Relaxed surfaces of La4Pb4Ti7O24 (P-3)

Miller indices refer to the conventional cell with roughly a = 5.6 Å, c = 17.9 Å. A slab's termination, or an adsorbate's site, needn't be the most stable one. Unless it was free, the lattice is the bulk crystal's, which may come from another functional.

A (0001) slab (4 La, 24 O, 4 Pb and 7 Ti atoms), relaxed in r2SCAN:
39
Lattice="5.5684 0 0 -2.7842 4.8224 0 0 0 31.8055" pbc="T T F"
O 0.452 1.556 8.049
O -1.663 3.653 8.049
O 1.211 4.436 8.049
La 2.784 1.607 8.092
Ti 0 0 8.893
Pb 0 3.215 9.817
O 1.542 0.638 10.278
O 4.245 1.017 10.278
O 2.566 3.168 10.278
Ti 2.784 1.607 11.331
Pb 0 0 12.267
O 2.986 0.04 12.647
O 1.326 2.216 12.647
O 4.04 2.566 12.647
Ti 0 3.215 13.545
La 2.784 1.607 14.758
O -0.282 1.645 14.861
O 1.5 3.756 14.861
O -1.219 4.244 14.861
Ti 0 0 15.903
O 4.003 0.579 16.945
O 1.284 1.066 16.945
O 3.066 3.177 16.945
La 0 3.215 17.048
Ti 2.784 1.607 18.261
O -1.256 2.257 19.159
O 1.458 2.606 19.159
O -0.202 4.782 19.159
Pb 0 0 19.539
Ti 0 3.215 20.475
O 0.219 1.655 21.527
O -1.461 3.806 21.527
O 1.242 4.184 21.527
Pb 2.784 1.607 21.989
Ti 0 0 22.913
La 0 3.215 23.714
O 1.574 0.386 23.757
O 4.447 1.17 23.757
O 2.332 3.266 23.757

A (10-11) slab (12 La, 72 O, 12 Pb and 21 Ti atoms), relaxed in r2SCAN:
117
Lattice="5.5684 0 0 2.7842 18.5572 0 0 0 29.4556" pbc="T T F"
O 6.196 11.946 7.609
O 2.612 5.294 7.667
O 3.943 9.779 8.157
O 4.346 2.663 8.331
Ti 5.566 10.528 8.449
O 5.315 16.49 8.391
Ti 2.84 3.743 8.476
La 2.951 16.601 8.572
O 1.439 2.545 8.671
La 2.871 7.492 8.685
O 6.802 9.297 9.014
Pb 5.884 13.805 8.957
O 2.688 14.371 9.122
O 4.236 0.004 9.209
Ti 5.528 1.559 9.237
O 4.964 7.149 9.231
O 3.984 18.502 9.669
Pb 2.798 11.033 9.827
Pb 5.62 5.115 9.941
Ti 5.657 17.462 9.895
O 5.272 11.306 10.146
O 3.095 4.365 10.174
O 7.05 16.261 10.557
O 4.101 16.086 10.81
O 1.764 6.573 10.868
O 5.348 1.912 10.99
O 3.19 9.031 11.02
Ti 2.779 14.606 11.003
La 5.612 8.473 11.082
Pb 2.761 2.157 11.263
O 6.717 13.572 11.261
O 4.054 13.452 11.62
O 4.522 6.244 11.757
Ti 2.844 5.458 11.874
O 5.739 18.004 11.93
Ti 5.583 12.033 11.979
La 2.776 18.013 11.952
O 1.162 4.07 12.209
O 7.031 10.921 12.263
O 3.981 3.794 12.61
O 4.268 10.892 12.659
La 5.553 15.414 12.746
Ti 2.846 9.367 12.816
Ti 5.554 2.825 12.917
O 2.492 15.343 12.924
O 1.413 1.371 13.193
O 1.341 8.337 13.172
O 4.271 1.209 13.44
O 4.103 8.252 13.602
O 2.471 5.863 13.675
Pb 2.806 12.608 13.747
O 5.754 12.996 13.748
Ti 2.775 0.132 13.816
La 5.595 6.03 13.879
O 4.023 17.327 13.912
O 6.748 17.162 14.388
O 5.712 3.396 14.675
Pb 5.6 9.9 14.651
Ti 2.784 16.051 14.728
Pb 2.753 3.645 14.805
O 2.641 10.149 14.781
O 4.389 14.939 15.068
O 7.114 14.775 15.544
La 2.758 7.515 15.576
Ti 5.578 13.413 15.639
O 2.598 0.549 15.708
Pb 5.547 0.936 15.709
O 5.882 7.681 15.781
O 4.249 5.293 15.854
O 4.082 12.335 16.016
O 1.443 5.207 16.283
O 6.939 12.174 16.262
Ti 2.799 10.719 16.539
O 3.077 16.759 16.532
Ti 5.507 4.178 16.64
La 5.584 16.687 16.71
O 4.084 2.653 16.797
O 4.371 9.751 16.845
O 1.322 2.624 17.193
O 1.622 9.474 17.247
Ti 2.77 1.511 17.477
La 2.792 14.089 17.503
O 5.398 14.097 17.525
Ti 5.509 8.087 17.581
O 3.83 7.3 17.699
O 4.299 0.093 17.836
Pb 5.591 11.388 18.193
O 4.42 18.53 18.195
O 5.163 4.513 18.436
La 2.741 5.072 18.374
O 3.004 11.632 18.466
Ti 2.789 17.496 18.453
O 6.589 6.972 18.588
O 7.036 16.016 18.645
O 4.087 15.841 18.899
O 3.08 2.238 19.309
O 5.257 9.179 19.281
Pb 2.733 8.429 19.515
Pb 5.554 2.512 19.628
Ti 5.48 14.639 19.561
O 7.152 13.6 19.787
O 3.389 6.396 20.225
Ti 2.825 11.986 20.219
O 4.116 13.54 20.247
O 2.881 17.731 20.333
O 1.551 4.248 20.442
Pb 5.253 18.296 20.499
La 5.482 6.053 20.771
O 6.914 10.999 20.784
La 2.618 15.5 20.884
Ti 2.787 3.016 21.007
Ti 5.513 9.802 20.979
O 4.006 10.881 21.125
O 5.822 15.612 21.065
O 4.41 3.766 21.298
O 2.156 1.599 21.846
O 5.741 8.25 21.789

A (10-12) slab (12 La, 72 O, 12 Pb and 21 Ti atoms), relaxed in r2SCAN with the first 51 atoms held:
117
Lattice="5.5684 0 0 0 20.3504 0 0 0 29.8334" pbc="T T F"
Pb 2.784 1.415 12.066
O 4.011 6.089 12.186
O 2.592 18.633 12.249
Pb 0 18.948 12.376
O 0.279 15.918 12.612
La 2.784 16.036 12.634
La 0 13.238 12.953
O 2.505 13.355 12.975
Pb 2.784 10.325 13.211
O 0.192 10.64 13.338
O 4.342 2.833 13.401
Pb 0 7.508 13.521
O 2.594 7.778 13.693
O 4.06 0.063 13.903
O 1.57 2.552 13.924
La 2.784 4.853 13.917
Ti 0 1.558 13.969
O 0.343 5.093 14.038
O 4.239 17.596 14.175
O 1.317 20.257 14.194
Ti 2.784 19.079 14.272
O 4.069 14.916 14.474
O 1.521 17.438 14.469
Ti 0 16.33 14.618
O 4.347 12.301 14.934
Ti 2.784 13.494 14.917
O 1.221 14.687 14.899
Ti 0 10.658 15.216
O 4.047 9.549 15.365
O 1.5 12.072 15.359
O 4.251 6.73 15.639
Ti 2.784 7.909 15.562
O 1.329 9.392 15.658
O 5.225 1.545 15.796
La 2.784 1.784 15.916
O 3.999 4.085 15.909
Ti 0 5.079 15.864
O 1.508 6.574 15.93
O 2.975 19.209 16.141
Pb 0 19.479 16.313
O 1.227 3.804 16.432
O 5.376 16.347 16.496
Pb 2.784 16.663 16.622
O 3.063 13.632 16.858
La 0 13.75 16.88
La 2.784 10.952 17.2
O 5.29 11.07 17.221
Pb 0 8.039 17.458
O 1.557 0.548 17.648
O 2.977 8.355 17.584
Pb 2.784 5.223 17.767
Pb 0.213 3.497 7.721
O 2.157 4.183 8.373
O 0.672 1.639 8.696
O 5.305 15.256 8.842
La 2.959 15.367 9.018
Pb 5.366 12.269 9.09
O 3.055 13.017 9.12
O 5.43 9.898 9.495
O 4.862 4.867 9.552
Ti 3.222 3.928 9.756
O 3.094 7.252 9.805
La 5.381 7.412 9.845
O 4.023 2.32 9.945
Ti 5.442 0.757 10.012
O 4.086 19.79 10.018
O 1.504 17.093 10.099
O 1.292 19.801 10.172
Ti 2.664 18.64 10.442
Ti 0.058 15.83 10.543
O 4.058 16.994 10.553
O 1.613 14.568 10.768
Ti 2.781 12.92 10.965
O 1.18 11.874 11.052
O 4.24 14.386 11.148
Ti 0.061 10.171 11.287
O 4.141 11.661 11.323
O 2.389 3.859 11.427
Ti 2.742 7.414 11.545
O 1.508 9.01 11.476
O 1.143 6.387 11.585
O 4.375 8.74 11.675
O 0.204 1.288 11.804
La 0.075 4.115 11.754
O 5.365 5.349 18.029
La 5.494 2.522 18.079
O 4.426 0.25 18.248
O 1.193 18.247 18.158
Ti 2.826 19.574 18.288
O 3.179 2.778 18.407
O 4.06 17.977 18.357
O 1.428 15.327 18.51
Ti 5.508 16.817 18.546
O 1.328 12.601 18.686
O 4.388 15.114 18.781
Ti 2.788 14.068 18.869
O 3.955 12.42 19.065
O 1.51 9.993 19.28
Ti 5.51 11.157 19.291
Ti 2.904 8.347 19.392
O 4.276 7.186 19.661
O 4.064 9.894 19.734
Ti 0.126 5.88 19.822
O 1.482 7.198 19.816
O 1.545 4.317 19.889
La 0.188 19.576 19.989
O 2.475 19.736 20.028
Ti 2.346 2.709 20.077
O 0.707 1.77 20.281
O 0.138 17.089 20.338
O 2.514 13.971 20.713
Pb 0.203 14.719 20.743
La 2.609 11.621 20.815
O 0.263 11.732 20.992
O 4.897 4.998 21.137
O 3.411 2.454 21.46
Pb 5.355 3.14 22.112

A (10-10) slab (12 La, 72 O, 12 Pb and 21 Ti atoms), relaxed in r2SCAN with the first 45 atoms held:
117
Lattice="5.5684 0 0 0 17.9197 0 0 0 29.7771" pbc="T T F"
O 1.284 1.042 12.229
O 4.342 7.814 12.189
O 4.251 12.307 12.312
O 1.508 12.307 12.642
O 4.005 1.042 12.712
O 1.57 7.814 12.783
Ti 0 0 13.293
O 2.592 3.261 13.331
Pb 0 3.599 13.293
Ti 0 6.961 13.293
Ti 0 10.959 13.293
Pb 0 14.321 13.293
O 2.977 14.659 13.255
O 3.999 10.105 13.803
O 4.06 5.613 13.943
O 1.563 16.877 13.874
O 1.317 5.613 14.274
O 1.227 10.105 14.397
O 4.284 16.877 14.356
O 0.279 1.042 14.937
La 2.784 1.156 14.9
Ti 2.784 4.612 14.9
O 5.225 7.814 14.908
La 2.784 8.083 14.9
Pb 2.784 11.987 14.9
O 5.378 12.307 14.924
Ti 2.784 15.564 14.9
O 4.239 3.261 15.518
O 1.263 14.659 15.557
O 1.521 3.261 15.852
O 4.113 14.659 15.89
Ti 0 2.356 16.508
O 2.975 5.613 16.484
Pb 0 5.932 16.508
La 0 9.837 16.508
O 3.127 10.105 16.501
Ti 0 13.307 16.508
La 0 16.764 16.508
O 2.505 16.877 16.471
O 1.557 7.814 17.011
O 4.069 1.042 17.052
O 1.467 12.307 17.135
O 1.221 1.042 17.535
O 4.292 12.307 17.465
O 4.354 7.814 17.605
O 2.544 1.092 7.542
O 3.419 12.019 7.481
O 3.889 7.662 7.892
Pb 2.947 3.23 8.114
Pb 3.32 14.126 8.145
O 0.001 14.379 8.58
O 5.119 3.077 8.736
Ti 2.774 10.909 8.712
O 1.073 5.686 8.8
Ti 2.797 6.64 8.762
O 1.167 10.094 8.821
Ti 2.897 17.777 8.752
O 4.494 16.952 8.948
O 4.007 5.526 9.548
O 1.515 16.849 9.542
O 3.989 9.987 9.709
La 5.462 8.123 9.773
Ti 0.082 4.533 9.899
Pb 0.022 11.89 10.043
Ti 0.033 15.488 9.959
La 0.055 1.157 10.144
O 2.305 7.736 10.125
O 2.519 12.227 10.068
O 3.149 0.954 10.209
O 1.636 3.228 10.438
O 3.936 14.664 10.673
O 1.275 14.615 11.106
O 4.402 3.19 11.18
O 0.26 5.507 11.577
Ti 2.858 2.382 11.697
O 0.354 10.138 11.666
Ti 2.78 13.327 11.672
O 5.265 16.864 11.693
Pb 2.753 5.864 11.802
La 2.749 9.722 11.779
La 2.804 16.701 11.766
Pb 2.756 14.344 17.992
Ti 2.821 17.903 18.034
O 5.358 3.203 18.139
Pb 2.771 3.747 18.083
Ti 2.788 10.97 18.097
Ti 2.763 6.988 18.162
O 0.241 14.716 18.159
O 1.165 10.194 18.564
O 4.298 16.853 18.648
O 1.265 5.522 18.687
O 4.013 5.595 19.24
O 1.566 16.911 19.19
O 3.963 10.163 19.278
La 0.058 1.26 19.623
O 3.103 1.104 19.749
O 2.535 12.39 19.7
O 2.34 7.752 19.768
Ti 0.053 4.722 19.913
La 5.509 8.156 19.931
Pb 0.06 11.774 19.885
Ti 0.091 15.705 19.864
O 1.429 3.261 20.445
O 4.157 14.751 20.644
O 4.444 3.236 20.856
O 1.424 14.866 20.996
O 5.268 17.179 21.019
Ti 2.878 2.387 21.108
Ti 2.792 13.557 21.073
O 0.262 5.931 21.159
O 0.644 10.039 21.249
La 2.931 16.996 21.242
Pb 3.043 6.225 21.469
La 2.861 10.123 21.515
O 3.971 8.191 21.802
O 2.62 1.101 22.312
O 3.028 12.434 22.368
